Relaxed structures: R-3c Al2O3(11-23) on Fm-3m KF(100)

1 cell of Al2O3(11-23) on 3 of KF(100), with [01-1-1] along [001]; the film is strained by +4.4% and −1.3% in the plane and −0.8% along its normal. The learned potential PET-MAD placed the film on the substrate, for up to three pairs of terminations. DFT then relaxed up to 6 Å on each side of the interface, with the rest of the substrate held and the rest of the film rigid, and the same atoms of each slab alone.

The interface (32 Al, 21 F, 21 K and 48 O atoms), relaxed in r2SCAN+rVV10:
122
Lattice="3.7311 3.7311 0 -7.4622 3.7311 0 0 0 48" pbc="T T F"
K 0 0 7.407
F -1.866 1.864 7.429
K -3.731 3.731 7.407
K 0 3.731 7.407
F -5.597 5.595 7.429
F -1.866 5.595 7.429
F 0.004 0.005 10.041
F -3.728 3.736 10.041
F 0.004 3.737 10.041
K -1.857 1.873 10.053
K -5.588 5.604 10.053
K -1.857 5.604 10.053
K 0 0 12.697
F -1.866 1.866 12.697
F 1.866 1.866 12.697
K -3.731 3.731 12.697
K 0 3.731 12.697
F -1.866 5.597 12.697
F 0 0 15.335
K -1.866 1.866 15.335
K 1.866 1.866 15.335
F -3.731 3.731 15.335
F 0 3.731 15.335
K -1.866 5.597 15.335
K 0 0 17.974
F -1.866 1.866 17.974
F 1.866 1.866 17.974
K -3.731 3.731 17.974
K 0 3.731 17.974
F -1.866 5.597 17.974
K 1.925 1.941 20.479
F -7.37 3.817 20.622
K -1.894 1.831 20.743
F -3.735 3.675 20.659
F -0.058 3.726 20.674
K -1.892 5.566 20.658
F -5.284 5.86 22.865
K 0.192 0.293 23.287
K -3.9 3.832 23.387
K 0.139 3.436 23.519
F -1.834 5.336 23.615
F -2.053 1.907 23.762
Al -1.617 5.274 25.373
O -3.932 2.516 25.623
O -0.403 1.299 25.83
O 1.24 3.724 25.753
O -5.104 5.205 25.784
Al -2.201 1.845 25.859
Al 2.963 3.243 26.029
O -1.607 3.672 25.966
O -2.751 6.44 26.007
Al 0.873 2.119 26.801
Al -4.799 3.745 26.78
O -2.271 1.936 27.803
O 2.731 3.032 27.778
Al -1.555 3.788 27.838
O -3.412 4.259 27.845
O -6.114 4.282 28.018
O -1.258 5.694 28.026
Al -3.081 6.113 28.137
O 0.139 3.17 28.17
Al 1.763 4.127 28.841
Al -3.571 2.623 29.077
O -1.924 3.574 29.721
O -0.549 1.053 29.882
Al -6.113 4.445 29.873
O -3.117 6.217 29.928
O 1.636 2.542 30.125
Al -0.259 2.903 30.119
O 0.499 4.836 30.113
O -4.447 3.739 30.286
Al -2.816 4.683 30.914
Al 3.049 3.205 31.153
O -6.513 4.149 31.781
Al 0.491 4.984 31.948
O -1.403 5.346 31.942
O -0.266 3.052 31.954
O -2.95 3.12 32.19
Al -4.845 3.48 32.183
O -4.087 5.414 32.178
O 2.16 4.317 32.35
Al 0.06 1.529 32.978
Al -1.537 3.783 33.217
O 0.094 4.727 33.845
O 1.473 2.192 34.006
O -4.851 3.63 34.018
Al -4.095 5.562 34.012
O -1.21 2.26 34.242
Al 1.763 4.058 34.247
O 3.658 3.697 34.254
O -2.426 4.894 34.415
Al -0.794 5.838 35.043
Al -6.123 4.36 35.282
O -4.491 5.304 35.909
Al -1.219 2.409 36.077
O -3.112 2.77 36.07
O 1.756 4.208 36.082
O -0.928 4.275 36.318
Al -2.823 4.636 36.312
O -2.065 6.569 36.306
O 0.45 1.742 36.449
Al 2.173 2.701 37.14
Al 0.491 4.938 37.352
O -1.614 2.135 38.065
O -2.914 4.858 38.111
Al -2.113 6.554 38.112
Al 0.127 1.559 38.248
O 0.844 3.341 38.346
O -3.954 7.193 38.268
O -5.502 4.716 38.377
O -0.505 5.842 38.499
Al -4.09 4.961 39.499
Al -2.126 2.798 39.754
O 0.059 1.622 40.121
Al 0.786 3.324 40.209
O -2.44 6.269 40.186
Al -0.712 5.634 40.28
Al -3.752 7.396 40.268
O -3.671 3.565 40.455
O -0.964 3.873 40.48
O -2.633 1.317 40.581
O 2.432 2.565 40.582

The strained slab of R-3c Al2O3(11-23) alone (32 Al and 48 O atoms), relaxed in r2SCAN+rVV10:
80
Lattice="3.7311 3.7311 0 -7.4622 3.7311 0 0 0 28" pbc="T T F"
O -3.903 2.747 6.522
O 1.163 3.997 6.534
O -0.501 1.444 6.634
O -5.252 5.482 6.641
Al 2.974 3.414 6.823
Al -1.451 5.383 6.841
Al -2.255 1.994 6.889
O -2.76 6.513 6.917
O -1.537 3.698 6.976
Al 0.67 2.507 7.357
Al -4.837 4.084 7.595
O 2.765 3.205 8.61
O -3.432 4.336 8.726
O -2.319 1.976 8.753
Al -1.6 3.757 8.846
O -1.25 5.591 8.827
O 0.142 3.185 9.034
O -6.023 4.196 8.978
Al -3.089 6.223 8.998
Al 1.768 4.123 9.746
Al -3.646 2.618 9.96
O -1.923 3.575 10.645
O -0.547 1.064 10.787
Al -6.105 4.452 10.763
O -3.117 6.208 10.815
O 1.639 2.542 11.025
Al -0.256 2.903 11.019
O 0.502 4.837 11.013
O -4.444 3.739 11.186
Al -2.813 4.683 11.814
Al 3.052 3.205 12.053
O -6.51 4.149 12.681
Al 0.494 4.985 12.848
O -1.4 5.346 12.841
O -0.263 3.053 12.853
O -2.946 3.12 13.089
Al -4.841 3.481 13.083
O -4.084 5.414 13.077
O 2.163 4.317 13.25
Al 0.063 1.53 13.878
Al -1.534 3.783 14.117
O 0.098 4.727 14.745
O 1.477 2.193 14.906
O -4.848 3.63 14.918
Al -4.092 5.562 14.912
O -1.207 2.261 15.141
Al 1.766 4.059 15.147
O 3.661 3.698 15.153
O -2.423 4.894 15.314
Al -0.791 5.838 15.942
Al -6.119 4.361 16.181
O -4.488 5.305 16.809
Al -1.215 2.409 16.976
O -3.109 2.77 16.97
O 1.759 4.208 16.982
O -0.925 4.275 17.217
Al -2.82 4.636 17.211
O -2.062 6.57 17.205
O 0.453 1.742 17.349
Al 2.176 2.701 18.04
Al 0.494 4.938 18.252
O -1.611 2.135 18.965
O -2.911 4.858 19.011
Al -2.11 6.554 19.012
Al 0.13 1.56 19.148
O 0.847 3.342 19.246
O -3.951 7.193 19.168
O -5.499 4.716 19.277
O -0.502 5.843 19.399
Al -4.087 4.961 20.398
Al -2.122 2.799 20.654
O 0.063 1.622 21.021
Al 0.789 3.324 21.108
O -2.437 6.269 21.085
Al -0.708 5.635 21.179
Al -3.748 7.396 21.167
O -3.667 3.565 21.355
O -0.961 3.873 21.379
O -2.63 1.317 21.481
O 2.435 2.566 21.482
